Relaxed point defects in InTa7O19 (P-6c2)

Each is one defect in a periodic cell, named by the atoms that it adds and removes. Nearby atoms may have rearranged, and its site needn't be the most stable one. Unless it was free, the lattice is the bulk crystal's, which may come from another functional.

One interstitial Te atom (In6O114Ta42Te, charge +3, atomic moments summing to 0.7 μB), loosely relaxed in r2SCAN:
163
Lattice="9.2849 5.3606 0 0 10.7213 0 0 0 20.0114" pbc="T T T"
In 3.14 5.173 0.049
In 9.209 5.388 -0.001
Te 3.814 11.343 0.64
O 4.422 9.398 1.01
O 2.052 10.4 1.005
O 1.788 3.811 1.11
O 5.084 4.893 1.115
O 8.785 7.346 1.118
O 2.409 7.424 1.086
O 8.394 10.236 1.099
O 7.839 14.698 1.138
O 5.713 12.933 1.203
O 6.237 10.76 2.619
O 3.07 5.394 2.705
O 9.284 5.425 2.705
O 3.912 11.209 2.776
O 4.673 7.228 2.938
O 6.972 8.515 3.007
O 1.62 1.763 3.086
O 3.933 3.089 3.101
Ta 5.074 5.309 3.118
O 6.975 5.869 3.067
O 0.697 6.028 3.074
Ta 2.231 7.194 3.113
Ta 8.439 7.226 3.133
O 0.803 8.632 3.068
Ta 5.091 9.146 3.096
Ta 8.222 10.627 3.117
O 7.691 12.595 3.103
O 0.075 3.633 3.24
Ta 2.091 3.652 3.155
Ta 1.883 10.521 3.227
Ta 5.513 12.578 3.214
Ta 8.148 14.559 3.161
O 3.105 8.99 3.287
O 6.2 3.674 3.427
O 5.118 9.411 4.942
O 2.056 4.044 5.001
O 4.759 5.236 4.987
O 2.46 7.01 4.987
O 8.674 7 4.999
O 7.902 10.491 4.98
O 5.518 12.237 5.035
O 8.298 14.808 5.025
O 1.743 10.559 5.056
O 6.204 3.605 6.631
O 0 3.583 6.739
O 3.076 8.986 6.72
Ta 1.978 3.786 6.901
Ta 5.065 5.238 6.885
O 0.771 5.816 6.93
Ta 2.23 7.178 6.881
O 4.648 7.189 6.934
Ta 8.399 7.162 6.895
O 6.942 8.499 6.908
Ta 5.059 9.113 6.883
Ta 8.159 10.585 6.882
Ta 5.355 12.557 6.949
Ta 8.189 14.459 6.915
O 1.614 1.845 6.995
O 3.887 3.175 6.953
O 6.938 5.856 6.964
O 0.731 8.428 6.991
Ta 2.014 10.669 6.989
O 3.881 11.232 6.998
O 7.72 12.524 6.954
O 0.014 0.029 7.282
O 3.095 5.403 7.304
O 6.187 10.733 7.285
O 1.654 3.938 8.91
O 5.09 4.837 8.895
O 2.566 7.37 8.892
O 8.739 7.359 8.889
O 4.737 9.273 8.882
O 1.995 10.232 8.932
O 8.165 10.204 8.897
O 5.658 12.728 8.909
O 7.822 14.656 8.896
Ta 6.177 3.595 10.039
In 3.094 5.347 9.987
In 9.258 5.378 9.994
Ta 3.099 8.913 10.011
Ta 9.279 8.948 10.003
In 6.203 10.714 9.982
O 0.513 1.954 11.095
O 4.524 3.925 11.117
O 1.118 4.817 11.124
O 7.314 4.844 11.113
O 3.638 7.29 11.099
O 1.411 9.246 11.074
O 7.626 9.28 11.116
O 4.244 10.188 11.095
O 6.71 12.664 11.106
O 3.095 5.348 12.805
O 0.001 10.692 12.761
O 6.175 10.698 12.781
O 1.52 7.112 13.018
O 7.694 7.133 13.035
O 2.36 11.214 13.015
O 8.513 13.785 13.045
Ta 0.872 1.761 13.082
O 2.316 3.115 13.055
Ta 4.207 3.706 13.141
Ta 1.114 5.172 13.128
Ta 7.304 5.215 13.118
O 5.411 5.81 13.12
Ta 3.944 7.133 13.104
O 5.414 8.448 13.058
Ta 1.083 9.017 13.053
Ta 7.296 9.062 13.111
Ta 4.201 10.559 13.077
O 8.509 11.156 13.076
O 4.629 12.489 13.073
Ta 7.036 12.475 13.1
O 3.076 8.925 13.164
O 6.196 14.282 13.242
O 9.273 8.901 13.29
O 0.628 1.54 14.975
O 4.171 3.893 15.038
O 1.369 5.105 15.02
O 7.589 5.089 15.004
O 3.686 7.096 15.04
O 1.146 9.224 14.99
O 7.241 9.353 15.03
O 4.377 10.338 15.024
O 6.783 12.302 15.016
O 0.076 3.551 16.732
Ta 0.81 1.693 16.84
O 6.115 3.583 16.832
Ta 1.076 9.076 16.839
O 2.264 10.939 16.801
Ta 4.114 3.54 16.908
Ta 7.339 5.15 16.876
Ta 1.079 5.266 16.888
Ta 4.038 7.019 16.873
O 7.812 7.142 16.939
Ta 7.365 9.083 16.885
Ta 4.231 10.406 16.868
O 4.71 12.355 16.949
Ta 6.958 12.487 16.872
O 8.431 13.869 16.873
O 2.389 2.807 17.018
O 5.557 5.958 16.953
O 1.367 7.136 16.964
O 5.371 8.555 16.954
O 8.421 11.104 16.971
O 3.099 5.265 17.102
O 9.275 16.032 17.348
O 3.053 8.762 17.351
O 6.172 10.665 17.523
O 0.639 1.89 18.929
O 4.496 3.822 18.912
O 1.229 4.78 18.875
O 7.293 4.955 18.93
O 7.807 9.193 18.909
O 3.728 10.364 18.939
O 6.858 12.812 18.933
O 3.666 6.985 18.963
O 1.127 9.068 19.04
Ta 2.863 8.615 19.679
In 6.765 10.873 19.89
Ta 0.139 3.485 19.993
Ta 6.226 3.669 19.998
